Relaxed structures from a DFT study of S on C's site at the coherent twin boundary on (111) in C (Fd-3m)

They can include metastable forms and reference structures, such as a clean host or a free molecule. Learned potentials proposed many of the starting structures, and made any amorphous part.

A guest at one site (C431S), relaxed in r2SCAN:
432
Lattice="7.5515 -4.3599 0 0 8.7197 0 0 0 37.0507" pbc="T T T"
C 3.776 -2.18 1.505
C 6.293 -2.18 1.506
C 0 0 1.508
C 2.517 0 1.506
C 5.034 0 1.505
C 1.259 2.18 1.506
C 3.776 2.18 1.505
C 6.293 2.18 1.506
C 0 4.36 1.505
C 2.517 4.36 1.505
C 5.035 4.36 1.506
C 1.259 6.54 1.506
C 5.035 -2.907 2.019
C 1.259 -0.726 2.022
C 3.776 -0.727 2.019
C 6.293 -0.727 2.019
C 0 1.453 2.022
C 2.517 1.453 2.019
C 5.035 1.453 2.019
C 1.259 3.633 2.019
C 3.776 3.633 2.019
C 6.293 3.633 2.022
C 0 5.813 2.019
C 2.517 5.813 2.019
C 5.033 -2.906 3.56
C 1.26 -0.727 3.565
C 3.776 -0.726 3.558
C 6.293 -0.727 3.558
C 0 1.454 3.565
C 2.519 1.454 3.56
C 5.035 1.453 3.558
C 1.259 3.633 3.558
C 3.776 3.633 3.558
C 6.292 3.633 3.565
C 0 5.812 3.56
C 2.517 5.813 3.558
C 6.29 -3.631 4.077
C 2.519 -1.454 4.074
C 5.034 -1.452 4.072
C 1.262 0.728 4.077
C 3.777 0.727 4.072
C 6.293 0.725 4.072
C 0 2.909 4.074
C 2.518 2.908 4.072
C 5.032 2.905 4.074
C 1.259 5.085 4.072
C 3.775 5.087 4.072
C 0 7.263 4.077
C 6.285 -3.629 5.624
C 2.524 -1.457 5.614
C 5.034 -1.451 5.611
C 1.266 0.731 5.624
C 3.779 0.726 5.611
C 6.291 0.725 5.611
C 0 2.914 5.614
C 2.518 2.909 5.611
C 5.028 2.903 5.614
C 1.261 5.084 5.611
C 3.773 5.086 5.611
C 0 7.258 5.624
C 3.782 -2.183 6.131
C 6.291 -2.165 6.128
C 0 0 6.101
C 2.531 -0.005 6.128
C 5.034 0 6.128
C 1.261 2.195 6.128
C 3.77 2.176 6.131
C 6.281 2.17 6.128
C 0 4.367 6.131
C 2.517 4.36 6.128
C 5.02 4.355 6.128
C 1.27 6.53 6.128
C 3.79 -2.188 7.676
C 6.276 -2.116 7.665
C 2.581 -0.017 7.665
C 5.034 0 7.675
C 6.246 2.134 7.665
C 1.275 2.244 7.665
C 3.761 2.172 7.676
C 4.971 4.343 7.665
C 0 4.377 7.676
C 2.517 4.36 7.675
C 1.305 6.493 7.665
S 0 0 7.951
C 5.036 -2.908 8.198
C 1.488 -0.859 8.217
C 3.816 -0.733 8.195
C 6.278 -0.689 8.195
C 5.009 1.422 8.195
C 2.515 1.452 8.199
C 0 1.718 8.217
C 6.064 3.501 8.217
C 3.736 3.627 8.195
C 1.273 3.671 8.195
C 0 5.815 8.198
C 2.543 5.781 8.195
C 5.038 -2.909 9.766
C 1.349 -0.779 9.759
C 3.795 -0.729 9.769
C 6.286 -0.709 9.769
C 5.023 1.438 9.769
C 2.514 1.451 9.766
C 0 1.558 9.759
C 3.757 3.631 9.769
C 6.202 3.581 9.759
C 1.266 3.651 9.769
C 0 5.817 9.766
C 2.529 5.798 9.769
C 0 0 9.977
C 3.783 -2.184 10.284
C 6.29 -2.159 10.292
C 2.537 -0.008 10.292
C 5.034 0 10.289
C 1.262 2.201 10.292
C 3.768 2.176 10.284
C 6.276 2.167 10.292
C 0 4.369 10.284
C 2.517 4.36 10.289
C 5.015 4.352 10.292
C 1.275 6.527 10.292
C 3.779 -2.181 11.827
C 6.293 -2.177 11.827
C 0 0 11.833
C 2.52 -0.001 11.827
C 5.034 0 11.83
C 1.259 2.182 11.827
C 3.773 2.178 11.827
C 6.291 2.178 11.827
C 0 4.363 11.827
C 2.517 4.36 11.83
C 5.032 4.359 11.827
C 1.261 6.538 11.827
C 6.301 -3.638 12.33
C 2.519 -1.454 12.339
C 5.035 -1.454 12.342
C 1.25 0.722 12.33
C 3.775 0.726 12.342
C 6.293 0.728 12.342
C 0 2.908 12.339
C 2.516 2.906 12.342
C 5.033 2.906 12.339
C 1.259 5.087 12.342
C 3.777 5.086 12.342
C 0 7.276 12.33
C 6.291 -3.632 13.877
C 2.518 -1.453 13.88
C 5.034 -1.453 13.882
C 1.261 0.728 13.877
C 3.776 0.727 13.882
C 6.293 0.726 13.882
C 0 2.907 13.88
C 2.518 2.906 13.882
C 5.034 2.906 13.88
C 1.258 5.086 13.882
C 3.776 5.087 13.882
C 0 7.264 13.877
C 5.034 -2.907 14.395
C 1.258 -0.726 14.391
C 3.776 -0.727 14.395
C 6.293 -0.727 14.395
C 0 1.453 14.391
C 2.517 1.453 14.395
C 5.035 1.453 14.395
C 1.259 3.633 14.395
C 3.776 3.633 14.395
C 6.293 3.633 14.391
C 0 5.813 14.395
C 2.517 5.813 14.395
C 5.034 -2.906 15.935
C 1.259 -0.727 15.933
C 3.776 -0.727 15.935
C 6.293 -0.727 15.935
C 0 1.453 15.933
C 2.518 1.454 15.935
C 5.035 1.454 15.935
C 1.259 3.633 15.935
C 3.776 3.633 15.935
C 6.293 3.633 15.933
C 0 5.813 15.935
C 2.517 5.813 15.935
C 3.776 -2.18 16.449
C 6.293 -2.18 16.448
C 0 0 16.446
C 2.517 0 16.448
C 5.034 0 16.448
C 1.259 2.18 16.448
C 3.776 2.18 16.449
C 6.293 2.18 16.448
C 0 4.36 16.449
C 2.517 4.36 16.448
C 5.035 4.36 16.448
C 1.259 6.54 16.448
C 3.776 -2.18 17.989
C 6.293 -2.18 17.988
C 0 0 17.988
C 2.517 0 17.988
C 5.034 0 17.989
C 1.259 2.18 17.988
C 3.776 2.18 17.989
C 6.293 2.18 17.988
C 0 4.36 17.989
C 2.517 4.36 17.989
C 5.035 4.36 17.988
C 1.259 6.54 17.988
C 6.293 -3.633 18.502
C 2.517 -1.453 18.502
C 5.034 -1.453 18.502
C 1.259 0.727 18.502
C 3.776 0.727 18.502
C 6.293 0.727 18.502
C 0 2.906 18.502
C 2.517 2.907 18.502
C 5.035 2.907 18.502
C 1.259 5.087 18.502
C 3.776 5.087 18.502
C 0 7.267 18.502
C 6.293 -3.633 20.042
C 2.517 -1.453 20.043
C 5.034 -1.453 20.042
C 1.259 0.727 20.042
C 3.776 0.727 20.042
C 6.293 0.727 20.042
C 0 2.907 20.043
C 2.517 2.907 20.042
C 5.035 2.907 20.043
C 1.259 5.087 20.042
C 3.776 5.087 20.042
C 0 7.267 20.042
C 5.035 -2.907 20.556
C 1.259 -0.727 20.556
C 3.776 -0.727 20.556
C 6.293 -0.727 20.556
C 0 1.453 20.556
C 2.517 1.453 20.556
C 5.034 1.453 20.556
C 1.259 3.633 20.556
C 3.776 3.633 20.556
C 6.293 3.633 20.556
C 0 5.813 20.556
C 2.517 5.813 20.556
C 5.034 -2.907 22.096
C 1.259 -0.727 22.096
C 3.776 -0.727 22.096
C 6.293 -0.727 22.096
C 0 1.453 22.096
C 2.517 1.453 22.096
C 5.034 1.453 22.096
C 1.259 3.633 22.096
C 3.776 3.633 22.096
C 6.293 3.633 22.096
C 0 5.813 22.096
C 2.517 5.813 22.096
C 3.776 -2.18 22.61
C 6.293 -2.18 22.61
C 0 0 22.61
C 2.517 0 22.61
C 5.034 0 22.61
C 1.259 2.18 22.61
C 3.776 2.18 22.61
C 6.293 2.18 22.61
C 0 4.36 22.61
C 2.517 4.36 22.61
C 5.034 4.36 22.61
C 1.259 6.54 22.61
C 3.776 -2.18 24.15
C 6.293 -2.18 24.15
C 0 0 24.15
C 2.517 0 24.15
C 5.034 0 24.15
C 1.259 2.18 24.15
C 3.776 2.18 24.15
C 6.293 2.18 24.15
C 0 4.36 24.15
C 2.517 4.36 24.15
C 5.034 4.36 24.15
C 1.259 6.54 24.15
C 6.293 -3.633 24.664
C 2.517 -1.453 24.664
C 5.034 -1.453 24.664
C 1.259 0.727 24.664
C 3.776 0.727 24.664
C 6.293 0.727 24.664
C 0 2.907 24.664
C 2.517 2.907 24.664
C 5.034 2.907 24.664
C 1.259 5.087 24.664
C 3.776 5.087 24.664
C 0 7.266 24.664
C 6.293 -3.633 26.203
C 2.517 -1.453 26.203
C 5.034 -1.453 26.203
C 1.259 0.727 26.203
C 3.776 0.727 26.203
C 6.293 0.727 26.203
C 0 2.907 26.203
C 2.517 2.907 26.203
C 5.034 2.907 26.203
C 1.259 5.087 26.203
C 3.776 5.087 26.203
C 0 7.266 26.203
C 5.034 -2.907 26.72
C 1.259 -0.727 26.72
C 3.776 -0.727 26.72
C 6.293 -0.727 26.72
C 0 1.453 26.72
C 2.517 1.453 26.72
C 5.034 1.453 26.72
C 1.259 3.633 26.72
C 3.776 3.633 26.72
C 6.293 3.633 26.72
C 0 5.813 26.72
C 2.517 5.813 26.72
C 5.034 -2.907 28.285
C 1.259 -0.727 28.285
C 3.776 -0.727 28.285
C 6.293 -0.727 28.285
C 0 1.453 28.285
C 2.517 1.453 28.285
C 5.034 1.453 28.285
C 1.259 3.633 28.285
C 3.776 3.633 28.285
C 6.293 3.633 28.285
C 0 5.813 28.285
C 2.517 5.813 28.285
C 6.293 -3.633 28.802
C 2.517 -1.453 28.802
C 5.034 -1.453 28.802
C 1.259 0.727 28.802
C 3.776 0.727 28.802
C 6.293 0.727 28.802
C 0 2.907 28.802
C 2.517 2.907 28.802
C 5.034 2.907 28.802
C 1.259 5.087 28.802
C 3.776 5.087 28.802
C 0 7.266 28.802
C 6.293 -3.633 30.341
C 2.517 -1.453 30.341
C 5.034 -1.453 30.341
C 1.259 0.727 30.341
C 3.776 0.727 30.341
C 6.293 0.727 30.341
C 0 2.907 30.341
C 2.517 2.907 30.341
C 5.034 2.907 30.341
C 1.259 5.087 30.341
C 3.776 5.087 30.341
C 0 7.266 30.341
C 3.776 -2.18 30.854
C 6.293 -2.18 30.854
C 0 0 30.854
C 2.517 0 30.854
C 5.034 0 30.854
C 1.259 2.18 30.854
C 3.776 2.18 30.854
C 6.293 2.18 30.854
C 0 4.36 30.854
C 2.517 4.36 30.854
C 5.034 4.36 30.854
C 1.259 6.54 30.854
C 3.776 -2.18 32.395
C 6.293 -2.18 32.395
C 0 0 32.395
C 2.517 0 32.395
C 5.034 0 32.395
C 1.259 2.18 32.395
C 3.776 2.18 32.395
C 6.293 2.18 32.395
C 0 4.36 32.395
C 2.517 4.36 32.395
C 5.034 4.36 32.395
C 1.259 6.54 32.395
C 5.035 -2.907 32.908
C 1.259 -0.727 32.908
C 3.776 -0.727 32.908
C 6.293 -0.727 32.908
C 0 1.453 32.908
C 2.517 1.453 32.908
C 5.034 1.453 32.908
C 1.259 3.633 32.908
C 3.776 3.633 32.908
C 6.293 3.633 32.908
C 0 5.813 32.908
C 2.517 5.813 32.908
C 5.035 -2.907 34.449
C 1.259 -0.727 34.449
C 3.776 -0.727 34.449
C 6.293 -0.727 34.449
C 0 1.453 34.449
C 2.517 1.453 34.449
C 5.034 1.453 34.449
C 1.259 3.633 34.449
C 3.776 3.633 34.449
C 6.293 3.633 34.449
C 0 5.813 34.449
C 2.517 5.813 34.449
C 6.293 -3.633 34.962
C 2.517 -1.453 34.962
C 5.035 -1.453 34.962
C 1.259 0.727 34.962
C 3.776 0.727 34.962
C 6.293 0.727 34.962
C 0 2.907 34.962
C 2.517 2.907 34.962
C 5.035 2.907 34.962
C 1.259 5.087 34.962
C 3.776 5.086 34.962
C 0 7.267 34.962
C 6.293 -3.633 36.503
C 2.517 -1.453 36.503
C 5.035 -1.453 36.503
C 1.259 0.727 36.503
C 3.776 0.727 36.503
C 6.293 0.727 36.503
C 0 2.907 36.503
C 2.517 2.907 36.503
C 5.035 2.907 36.503
C 1.259 5.087 36.503
C 3.776 5.086 36.503
C 0 7.267 36.503
C 3.776 -2.18 37.016
C 6.293 -2.18 37.016
C 0 0 37.017
C 2.517 0 37.016
C 5.034 0 37.016
C 1.258 2.18 37.016
C 3.776 2.18 37.016
C 6.293 2.18 37.016
C 0 4.36 37.016
C 2.517 4.36 37.016
C 5.035 4.36 37.016
C 1.259 6.54 37.016

A guest at one site (C431S), relaxed in r2SCAN:
432
Lattice="7.5515 -4.3599 0 0 8.7197 0 0 0 37.0507" pbc="T T T"
C 3.784 -2.175 1.499
C 6.301 -2.174 1.499
C 0.009 0.005 1.5
C 2.528 0.006 1.497
C 5.043 0.005 1.501
C 1.269 2.187 1.497
C 3.788 2.187 1.495
C 6.302 2.184 1.499
C 0.008 4.364 1.499
C 2.526 4.365 1.501
C 5.043 4.365 1.499
C 1.268 6.543 1.499
C 5.041 -2.901 2.011
C 1.27 -0.722 2.01
C 3.785 -0.722 2.013
C 6.301 -0.721 2.015
C 0.009 1.461 2.01
C 2.533 1.463 2.004
C 5.044 1.459 2.014
C 1.268 3.639 2.013
C 3.786 3.639 2.014
C 6.301 3.638 2.013
C 0.009 5.816 2.011
C 2.526 5.817 2.015
C 1.274 -0.721 3.546
C 0.013 1.464 3.546
C 2.537 1.465 3.537
C 5.04 -2.9 3.55
C 3.786 -0.722 3.555
C 6.301 -0.72 3.558
C 5.044 1.459 3.557
C 1.268 3.64 3.555
C 3.785 3.639 3.557
C 6.299 3.637 3.553
C 0.009 5.814 3.55
C 2.526 5.817 3.558
C 1.291 0.745 4.034
C 6.296 -3.623 4.055
C 2.529 -1.451 4.069
C 5.042 -1.45 4.07
C 3.788 0.732 4.067
C 6.3 0.733 4.074
C 0.008 2.915 4.069
C 2.528 2.914 4.067
C 5.041 2.911 4.075
C 1.266 5.092 4.07
C 3.785 5.09 4.074
C 0.011 7.264 4.055
C 6.289 -3.622 5.59
C 2.53 -1.454 5.614
C 5.04 -1.451 5.614
C 1.299 0.75 5.557
C 3.787 0.729 5.612
C 6.297 0.735 5.622
C 0.006 2.918 5.614
C 2.524 2.915 5.612
C 5.037 2.908 5.622
C 1.263 5.09 5.614
C 3.785 5.086 5.622
C 0.008 7.258 5.59
C 0.051 0.029 5.972
C 3.785 -2.184 6.135
C 6.299 -2.172 6.129
C 2.537 -0.002 6.121
C 5.039 -0.002 6.132
C 1.267 2.198 6.121
C 3.773 2.178 6.135
C 6.288 2.19 6.147
C 0.001 4.37 6.135
C 2.517 4.365 6.132
C 5.041 4.35 6.147
C 1.269 6.541 6.129
S 0.04 0.023 7.644
C 6.278 -2.157 7.683
C 2.567 -0.01 7.678
C 5.024 -0.028 7.678
C 7.541 0.01 7.683
C 6.23 2.142 7.711
C 1.275 2.228 7.678
C 3.757 2.169 7.68
C 4.97 4.325 7.711
C 2.488 4.365 7.678
C 1.271 6.515 7.683
C 3.779 6.526 7.683
C 1.393 -0.783 8.232
C 3.8 -0.748 8.197
C 6.28 -0.714 8.198
C 5.006 1.401 8.2
C 2.515 1.452 8.201
C 7.535 1.459 8.213
C 0.018 1.597 8.232
C 3.716 3.634 8.2
C 1.252 3.665 8.197
C 2.522 5.796 8.198
C 5.031 5.795 8.213
C 5.897 3.405 8.392
C 7.55 -2.89 9.79
C 3.777 -0.74 9.772
C 6.282 -0.728 9.772
C 2.51 1.449 9.771
C 5.017 1.426 9.773
C 7.538 1.452 9.777
C 1.248 3.641 9.772
C 3.743 3.632 9.773
C 6.177 3.566 9.777
C 2.511 5.804 9.772
C 5.026 5.802 9.777
C 1.273 7.984 9.79
C 6.282 -2.182 10.292
C 0.007 0.004 10.274
C 2.521 -0.006 10.293
C 5.022 -0.015 10.295
C 7.54 -0.003 10.29
C 1.255 2.187 10.293
C 3.763 2.172 10.287
C 6.267 2.152 10.316
C 2.498 4.356 10.295
C 4.997 4.351 10.316
C 1.251 6.531 10.292
C 3.768 6.531 10.29
C 6.283 -2.185 11.832
C 2.512 -0.005 11.832
C 5.024 -0.01 11.835
C 7.541 -0.005 11.832
C 1.252 2.178 11.832
C 3.765 2.174 11.83
C 6.28 2.164 11.841
C 2.503 4.356 11.835
C 5.014 4.357 11.841
C 7.545 4.356 11.817
C 1.25 6.534 11.832
C 3.766 6.533 11.832
C 5.024 -1.46 12.347
C 7.543 -1.458 12.345
C 1.25 0.722 12.343
C 3.767 0.721 12.346
C 2.508 2.902 12.346
C 5.022 2.899 12.349
C 7.541 2.901 12.339
C 1.248 5.081 12.347
C 6.283 5.081 12.339
C 2.509 7.261 12.345
C 6.282 0.716 12.353
C 3.762 5.082 12.353
C 5.026 -1.46 13.887
C 7.543 -1.458 13.885
C 1.251 0.722 13.884
C 3.768 0.722 13.886
C 6.284 0.719 13.889
C 2.509 2.902 13.886
C 5.024 2.901 13.887
C 7.543 2.903 13.882
C 1.249 5.082 13.887
C 3.764 5.083 13.889
C 6.286 5.081 13.882
C 2.509 7.262 13.885
C 7.544 -2.912 14.397
C 3.768 -0.732 14.399
C 6.285 -0.733 14.401
C 2.509 1.449 14.399
C 5.026 1.448 14.4
C 7.543 1.449 14.398
C 1.25 3.629 14.399
C 3.767 3.629 14.4
C 6.285 3.629 14.396
C 2.508 5.809 14.401
C 5.026 5.808 14.398
C 1.25 7.989 14.397
C 7.545 -2.911 15.938
C 3.769 -0.731 15.939
C 6.286 -0.732 15.94
C 2.51 1.449 15.939
C 5.027 1.449 15.939
C 7.544 1.45 15.938
C 1.251 3.629 15.939
C 3.768 3.629 15.939
C 6.286 3.629 15.937
C 2.509 5.81 15.94
C 5.028 5.808 15.938
C 1.251 7.989 15.938
C 6.286 -2.184 16.452
C 2.51 -0.004 16.452
C 5.028 -0.004 16.452
C 7.545 -0.004 16.452
C 1.252 2.176 16.452
C 3.769 2.176 16.452
C 6.286 2.176 16.451
C 2.51 4.356 16.452
C 5.028 4.356 16.451
C 7.545 4.356 16.451
C 1.251 6.536 16.452
C 3.769 6.536 16.452
C 6.287 -2.184 17.992
C 2.511 -0.003 17.991
C 5.029 -0.003 17.992
C 7.546 -0.003 17.992
C 1.253 2.177 17.991
C 3.77 2.177 17.992
C 6.287 2.177 17.991
C 2.511 4.357 17.992
C 5.029 4.356 17.991
C 7.546 4.357 17.991
C 1.253 6.537 17.992
C 3.77 6.536 17.992
C 5.029 -1.457 18.505
C 7.546 -1.456 18.505
C 1.253 0.724 18.505
C 3.77 0.723 18.505
C 6.288 0.724 18.505
C 2.512 2.903 18.505
C 5.029 2.903 18.505
C 7.546 2.904 18.505
C 1.253 5.084 18.505
C 3.77 5.083 18.505
C 6.288 5.083 18.505
C 2.512 7.263 18.505
C 5.03 -1.456 20.045
C 7.547 -1.456 20.044
C 1.254 0.724 20.044
C 3.772 0.724 20.045
C 6.289 0.724 20.044
C 2.513 2.904 20.045
C 5.03 2.904 20.045
C 7.547 2.904 20.044
C 1.254 5.084 20.045
C 3.772 5.084 20.044
C 6.289 5.084 20.044
C 2.513 7.264 20.044
C 7.548 -2.909 20.558
C 3.772 -0.729 20.558
C 6.289 -0.729 20.558
C 2.513 1.451 20.558
C 5.031 1.451 20.558
C 7.548 1.451 20.558
C 1.255 3.631 20.558
C 3.772 3.631 20.558
C 6.289 3.631 20.558
C 2.513 5.811 20.558
C 5.031 5.811 20.558
C 1.255 7.991 20.558
C 7.549 -2.908 22.097
C 3.773 -0.728 22.097
C 6.29 -0.728 22.097
C 2.514 1.452 22.097
C 5.032 1.452 22.097
C 7.549 1.452 22.097
C 1.256 3.632 22.097
C 3.773 3.632 22.097
C 6.29 3.632 22.097
C 2.515 5.812 22.097
C 5.032 5.812 22.097
C 1.256 7.991 22.097
C 6.291 -2.181 22.611
C 2.515 -0.001 22.611
C 5.032 -0.001 22.611
C 7.549 -0.001 22.611
C 1.256 2.179 22.611
C 3.773 2.179 22.611
C 6.291 2.179 22.611
C 2.515 4.358 22.611
C 5.032 4.358 22.611
C 7.549 4.358 22.611
C 1.256 6.538 22.611
C 3.773 6.538 22.611
C 6.292 -2.181 24.15
C 2.516 -0.001 24.15
C 5.033 -0.001 24.15
C 7.55 -0.001 24.15
C 1.257 2.179 24.15
C 3.775 2.179 24.15
C 6.292 2.179 24.15
C 2.516 4.359 24.15
C 5.033 4.359 24.15
C 7.55 4.359 24.15
C 1.257 6.539 24.15
C 3.775 6.539 24.15
C 5.034 -1.454 24.664
C 7.551 -1.454 24.664
C 1.258 0.726 24.664
C 3.775 0.726 24.664
C 6.292 0.726 24.664
C 2.516 2.906 24.664
C 5.034 2.906 24.664
C 7.551 2.906 24.664
C 1.258 5.086 24.664
C 3.775 5.086 24.664
C 6.292 5.086 24.664
C 2.516 7.266 24.664
C 6.293 -3.633 26.202
C 2.518 -1.453 26.202
C 5.035 -1.453 26.202
C 1.259 0.727 26.202
C 3.776 0.727 26.202
C 6.293 0.727 26.202
C 0 2.907 26.202
C 2.518 2.907 26.202
C 5.035 2.907 26.202
C 1.259 5.087 26.202
C 3.776 5.087 26.202
C 0 7.267 26.202
C 5.035 -2.906 26.719
C 1.259 -0.726 26.719
C 3.776 -0.726 26.719
C 6.294 -0.726 26.719
C 0.001 1.454 26.719
C 2.518 1.454 26.719
C 5.035 1.454 26.719
C 1.259 3.634 26.719
C 3.776 3.634 26.719
C 6.294 3.634 26.719
C 0.001 5.813 26.719
C 2.518 5.813 26.719
C 5.036 -2.905 28.282
C 1.261 -0.726 28.282
C 3.778 -0.726 28.283
C 6.295 -0.726 28.283
C 0.002 1.454 28.282
C 2.519 1.454 28.282
C 5.036 1.454 28.283
C 1.261 3.634 28.283
C 3.778 3.634 28.283
C 6.295 3.634 28.282
C 0.002 5.814 28.282
C 2.519 5.814 28.283
C 6.295 -3.632 28.799
C 2.52 -1.452 28.799
C 5.037 -1.452 28.799
C 1.261 0.728 28.799
C 3.778 0.728 28.799
C 6.295 0.728 28.799
C 0.002 2.908 28.799
C 2.52 2.908 28.799
C 5.037 2.908 28.799
C 1.261 5.088 28.799
C 3.778 5.088 28.799
C 0.002 7.268 28.799
C 6.296 -3.631 30.338
C 2.521 -1.451 30.338
C 5.038 -1.451 30.338
C 1.262 0.729 30.338
C 3.779 0.729 30.338
C 6.296 0.729 30.338
C 0.003 2.909 30.338
C 2.521 2.909 30.338
C 5.038 2.909 30.338
C 1.262 5.088 30.338
C 3.779 5.088 30.338
C 0.004 7.268 30.338
C 3.78 -2.178 30.851
C 6.297 -2.178 30.851
C 0.004 0.002 30.851
C 2.521 0.002 30.851
C 5.038 0.002 30.851
C 1.262 2.182 30.851
C 3.78 2.182 30.851
C 6.297 2.182 30.851
C 0.004 4.362 30.851
C 2.521 4.362 30.851
C 5.038 4.362 30.851
C 1.262 6.542 30.851
C 3.781 -2.177 32.391
C 6.298 -2.177 32.391
C 0.005 0.003 32.391
C 2.522 0.003 32.391
C 5.039 0.003 32.391
C 1.264 2.183 32.391
C 3.781 2.183 32.391
C 6.298 2.183 32.391
C 0.005 4.363 32.391
C 2.522 4.363 32.391
C 5.039 4.363 32.391
C 1.264 6.543 32.391
C 5.04 -2.904 32.904
C 1.264 -0.724 32.904
C 3.781 -0.724 32.904
C 6.298 -0.724 32.904
C 0.005 1.456 32.904
C 2.523 1.456 32.904
C 5.04 1.456 32.904
C 1.264 3.636 32.904
C 3.781 3.636 32.904
C 6.298 3.636 32.904
C 0.005 5.816 32.904
C 2.522 5.816 32.904
C 5.041 -2.903 34.444
C 1.265 -0.723 34.444
C 3.782 -0.723 34.443
C 6.299 -0.723 34.444
C 0.006 1.457 34.444
C 2.524 1.457 34.444
C 5.041 1.457 34.443
C 1.265 3.637 34.443
C 3.782 3.637 34.443
C 6.3 3.637 34.443
C 0.006 5.817 34.444
C 2.524 5.817 34.444
C 6.3 -3.629 34.957
C 2.524 -1.45 34.957
C 5.041 -1.449 34.957
C 1.265 0.731 34.957
C 3.783 0.731 34.956
C 6.3 0.73 34.957
C 0.007 2.91 34.957
C 2.524 2.911 34.956
C 5.042 2.911 34.956
C 1.265 5.09 34.957
C 3.782 5.09 34.957
C 0.007 7.27 34.957
C 6.301 -3.629 36.497
C 2.525 -1.449 36.496
C 5.042 -1.449 36.497
C 1.267 0.731 36.497
C 3.784 0.731 36.496
C 6.301 0.731 36.497
C 0.008 2.911 36.496
C 2.526 2.912 36.496
C 5.043 2.911 36.495
C 1.266 5.091 36.497
C 3.783 5.091 36.497
C 0.008 7.271 36.497
C 3.783 -2.175 37.01
C 6.3 -2.175 37.01
C 0.008 0.005 37.01
C 2.526 0.005 37.009
C 5.042 0.005 37.01
C 1.267 2.185 37.009
C 3.786 2.186 37.008
C 6.301 2.184 37.01
C 0.008 4.364 37.01
C 2.525 4.364 37.01
C 5.042 4.365 37.01
C 1.267 6.544 37.01
